Relaxed crystal structures

Ni3Zn22 (C2/m), relaxed in r2SCAN:
{"group": "C2/m", "cell": {"a": 13.158, "b": 7.369, "c": 7.508, "beta": 110.81}, "sites": [["Ni", "2a", 0, 0, 0], ["Ni", "4i", 0.3427, 0, 0.5543], ["Zn", "4h", 0, 0.3239, 0.5], ["Zn", "4i", 0.0214, 0, 0.6749], ["Zn", "4i", 0.1701, 0, 0.2831], ["Zn", "4i", 0.3141, 0, 0.8765], ["Zn", "4i", 0.3521, 0, 0.2267], ["Zn", "8j", 0.0432, 0.3014, 0.1888], ["Zn", "8j", 0.1568, 0.1804, 0.9611], ["Zn", "8j", 0.1911, 0.1898, 0.5975]]}

NiZn4 (I4/m), relaxed in r2SCAN:
{"group": "I4/m", "cell": {"a": 5.957, "c": 3.627}, "sites": [["Ni", "2a", 0, 0, 0], ["Zn", "8h", 0.2078, 0.3981, 0]]}

NiZn2 (P4/mmm), relaxed in r2SCAN:
{"group": "P4/mmm", "cell": {"a": 4.113, "c": 2.588}, "sites": [["Ni", "1a", 0, 0, 0], ["Zn", "2e", 0, 0.5, 0.5]]}

Ni2Zn13 (P-1), relaxed in r2SCAN:
{"group": "P-1", "cell": {"a": 4.58, "b": 6.767, "c": 7.103, "alpha": 104.95, "beta": 103.08, "gamma": 91.8}, "sites": [["Ni", "2i", 0.0822, 0.3641, 0.2532], ["Zn", "1a", 0, 0, 0], ["Zn", "2i", 0.151, 0.7301, 0.4851], ["Zn", "2i", 0.1785, 0.6546, 0.1056], ["Zn", "2i", 0.2526, 0.1146, 0.7486], ["Zn", "2i", 0.2972, 0.069, 0.3769], ["Zn", "2i", 0.3835, 0.446, 0.6377], ["Zn", "2i", 0.463, 0.792, 0.88]]}

NiZn5 (P-62m), relaxed in r2SCAN:
{"group": "P-62m", "cell": {"a": 4.641, "c": 4.2}, "sites": [["Ni", "1a", 0, 0, 0], ["Zn", "2c", "1/3", "2/3", 0], ["Zn", "3g", 0.3226, 0, 0.5]]}

Ni2Zn11 (I-43m), relaxed in r2SCAN:
{"group": "I-43m", "cell": {"a": 8.817}, "sites": [["Ni", "8c", 0.1716, 0.1716, 0.1716], ["Zn", "8c", 0.395, 0.395, 0.395], ["Zn", "12e", 0.355, 0, 0], ["Zn", "24g", 0.1927, 0.1927, 0.4562]]}

NiZn6 (Cmcm), relaxed in r2SCAN:
{"group": "Cmcm", "cell": {"a": 7.244, "b": 6.417, "c": 8.352}, "sites": [["Ni", "4c", 0, 0.0332, 0.25], ["Zn", "8e", 0.1805, 0, 0], ["Zn", "8f", 0, 0.3441, 0.0853], ["Zn", "8g", 0.1884, 0.7124, 0.25]]}

Ni2Zn5 (P4/mbm), relaxed in r2SCAN:
{"group": "P4/mbm", "cell": {"a": 8.484, "c": 2.552}, "sites": [["Ni", "4g", 0.1807, 0.6807, 0], ["Zn", "2c", 0, 0.5, 0.5], ["Zn", "8j", 0.0618, 0.2069, 0.5]]}

Ni3Zn4 (P63/m), relaxed in r2SCAN:
{"group": "P6_3/m", "cell": {"a": 6.82, "c": 4.154}, "sites": [["Ni", "6h", 0.4742, 0.098, 0.25], ["Zn", "2c", "1/3", "2/3", 0.25], ["Zn", "6h", 0.0427, 0.7922, 0.25]]}
